Relaxed structures from a DFT study of the gas-phase ligand exchange Ni(CH2CHCH2)Cp + AlH3 → NiHCp + AlH2(CH2CHCH2)

They can include metastable forms and fragments. Learned potentials proposed many of the starting structures.

An intermediate (1 Al, 8 C, 13 H and 1 Ni atoms, singlet), relaxed in ωB97X-D3(BJ):
23
pbc="F F F"
Ni 0.034 -0.2 0.402
C -1.476 1.115 0.759
H -2.388 0.567 1.015
H -1.077 1.782 1.527
C -1.145 1.317 -0.577
H -0.356 2.048 -0.79
C -1.85 0.73 -1.735
H -1.688 1.307 -2.655
H -2.926 0.615 -1.538
C 1.778 -1.288 0.277
H 1.875 -2.17 -0.355
C 1.378 -1.292 1.675
H 1.102 -2.176 2.249
C 1.358 0.032 2.115
H 1.056 0.386 3.101
C 1.725 0.869 0.993
H 1.782 1.958 1.016
C 2.087 0.041 -0.103
H 2.422 0.368 -1.087
Al -1.049 -1.113 -1.802
H 0.331 -1.252 -2.595
H -0.876 -1.329 0.002
H -2.098 -2.316 -1.892

The reactants' complex (1 Al, 8 C, 13 H and 1 Ni atoms, singlet), relaxed in ωB97X-D3(BJ):
23
pbc="F F F"
Ni -0.493 0.136 0.554
C -2.325 0.952 0.307
H -2.79 0.14 -0.264
H -2.471 1.96 -0.091
C -2.039 0.768 1.67
H -1.834 1.641 2.3
C -1.603 -0.504 2.088
H -2.022 -1.408 1.631
H -1.169 -0.631 3.083
C 2.45 0.072 -1.193
H 3.474 -0.307 -1.163
C 1.322 -0.656 -1.714
H 1.382 -1.422 -2.495
C 0.163 0.207 -1.538
H -0.801 0.055 -2.028
C 0.598 1.38 -0.884
H 0.005 2.283 -0.727
C 2.009 1.269 -0.656
H 2.623 2.005 -0.135
Al 0.937 -1.885 -0.052
H -0.366 -2.779 -0.317
H 0.704 -0.66 1.139
H 2.245 -2.615 0.484
